Relaxed crystal structures

Sr3Ga2O6 (I4/mmm), relaxed in r2SCAN:
{"group": "I4/mmm", "cell": {"a": 3.855, "c": 20.168}, "sites": [["Sr", "2a", 0, 0, 0], ["Sr", "4e", 0, 0, 0.1816], ["Ga", "4e", 0, 0, 0.3962], ["O", "4e", 0, 0, 0.3036], ["O", "8g", 0, 0.5, 0.0844]]}

Sr4Ti3O10 (I4/mmm), relaxed in r2SCAN:
{"group": "I4/mmm", "cell": {"a": 3.904, "c": 28.142}, "sites": [["Sr", "4e", 0, 0, 0.2976], ["Sr", "4e", 0, 0, 0.4315], ["Ti", "2a", 0, 0, 0], ["Ti", "4e", 0, 0, 0.1401], ["O", "4c", 0, 0.5, 0], ["O", "4e", 0, 0, 0.0694], ["O", "4e", 0, 0, 0.2092], ["O", "8g", 0, 0.5, 0.1389]]}

Sr3Sc4O9 (R3), relaxed in r2SCAN:
{"group": "R3", "cell": {"a": 5.67, "c": 23.59}, "sites": [["Sr", "3a", 0, 0, 0], ["Sr", "3a", 0, 0, 0.1686], ["Sr", "3a", 0, 0, 0.5777], ["Sc", "3a", 0, 0, 0.3029], ["Sc", "3a", 0, 0, 0.4276], ["Sc", "3a", 0, 0, 0.7415], ["Sc", "3a", 0, 0, 0.8669], ["O", "9b", 0.0125, 0.5726, 0.0292], ["O", "9b", 0.1069, 0.3346, 0.9181], ["O", "9b", 0.1148, 0.7732, 0.4761]]}

Sr2GaSbO6 (I4/m), relaxed in r2SCAN:
{"group": "I4/m", "cell": {"a": 5.539, "c": 7.976}, "sites": [["Sr", "4d", 0, 0.5, 0.25], ["Ga", "2a", 0, 0, 0], ["Sb", "2b", 0, 0, 0.5], ["O", "4e", 0, 0, 0.2514], ["O", "8h", 0.2141, 0.2858, 0]]}

Sr3Al2O6 (I4/mmm), relaxed in r2SCAN:
{"group": "I4/mmm", "cell": {"a": 3.747, "c": 20.176}, "sites": [["Sr", "2a", 0, 0, 0], ["Sr", "4e", 0, 0, 0.1826], ["Al", "4e", 0, 0, 0.3959], ["O", "4e", 0, 0, 0.307], ["O", "8g", 0, 0.5, 0.0858]]}
